Relaxed point defects in Mg3NiO4 (Pm-3m)

Each is one defect in a periodic cell, named by the atoms that it adds and removes. Nearby atoms may have rearranged, and its site needn't be the most stable one. Unless it was free, the lattice is the bulk crystal's, which may come from another functional.

One O vacancy (Mg36Ni12O47), relaxed in r2SCAN+U:
95
Lattice="-4.2009 8.4017 -4.2009 8.4017 4.2009 -4.2009 -21.0043 -16.8034 4.2009" pbc="T T T"
O -2.101 6.308 -6.294
Mg -0.003 6.307 -6.295
O -0.019 8.402 -6.301
Mg 2.094 8.405 -6.284
O 4.206 8.401 -6.307
Mg 6.302 8.39 -6.295
O -12.621 -2.1 -4.201
O -10.502 -0.004 -4.204
Ni -8.404 -0.002 -4.196
O -6.303 0.002 -4.187
Ni -4.2 0.001 -4.194
O -8.402 2.1 -4.201
Mg -6.303 2.108 -4.19
O -4.205 2.098 -4.2
Mg -2.101 2.091 -4.2
O 0.003 2.097 -4.201
O -6.301 4.205 -4.197
Ni -4.202 4.195 -4.199
O -2.1 4.185 -4.201
Ni -0.001 4.195 -4.2
O 2.093 4.205 -4.199
Ni 4.199 4.203 -4.199
O 6.268 4.199 -4.199
Mg -2.101 6.246 -4.2
O -4.183 6.3 -4.2
O -0.02 6.302 -4.201
Mg 2.101 0 -2.155
Mg -21.005 -6.304 -2.097
O -18.904 -6.301 -2.1
Mg -16.802 -6.299 -2.103
O -14.702 -6.294 -2.108
Mg -12.605 -6.295 -2.106
O -10.507 -6.297 -2.102
O -16.785 -4.202 -2.1
O -12.622 -4.2 -2.1
Mg -10.51 -4.201 -2.12
O -8.399 -4.202 -2.099
Mg -6.299 -4.204 -2.106
O -4.196 -4.201 -2.103
Mg -2.098 -4.19 -2.094
Mg -16.8 -2.106 -2.106
O -14.703 -2.107 -2.108
Mg -12.605 -2.107 -2.105
O -10.506 -2.104 -2.103
Mg -8.403 -2.104 -2.103
O -6.301 -2.1 -2.1
Mg -4.199 -2.096 -2.098
O -2.096 -2.097 -2.098
Mg 0.002 -2.095 -2.096
O -12.603 0 -2.1
Mg -10.504 -0.011 -2.107
O -8.407 0 -2.098
Mg -6.303 0.003 -2.095
O -4.203 0.001 -2.102
Mg -2.092 0 -2.081
O 0.019 -0.001 -2.101
O -6.307 2.104 -2.098
Mg -4.201 2.099 -2.095
O -2.095 2.096 -2.099
Mg 0.002 2.094 -2.096
O 2.099 2.093 -2.093
Mg -14.703 -4.201 -2.046
Mg -18.912 -10.481 -0.001
O -16.803 -10.502 0
Mg -14.694 -10.523 0.001
O -12.583 -10.502 0
Mg -10.501 -10.447 0
Ni -25.079 -8.403 0
Ni -21.13 -8.401 0
O -18.873 -8.4 -0.001
Ni -16.802 -8.404 -0.001
O -14.697 -8.406 -0.001
Ni -12.601 -8.396 -0.001
O -10.502 -8.386 0
Ni -8.401 -8.396 -0.002
Mg -18.91 -6.319 -0.003
O -16.798 -6.297 -0.001
Mg -14.703 -6.306 0.008
O -12.605 -6.298 0
Mg -10.502 -6.292 -0.001
O -8.398 -6.299 -0.001
Mg -6.3 -6.309 -0.011
O -10.502 -4.201 0
Ni -8.403 -4.202 -0.007
O -6.3 -4.203 -0.013
Ni -4.199 -4.199 -0.005
Mg -6.301 -2.096 -0.008
O -4.206 -2.105 0.002
Mg -2.093 -2.083 0.004
O -21.004 -12.602 2.1
Mg -18.905 -12.591 2.094
O -16.809 -12.603 2.106
Mg -14.696 -12.606 2.083
Mg -16.803 -10.502 2.095
O -14.697 -10.506 2.098
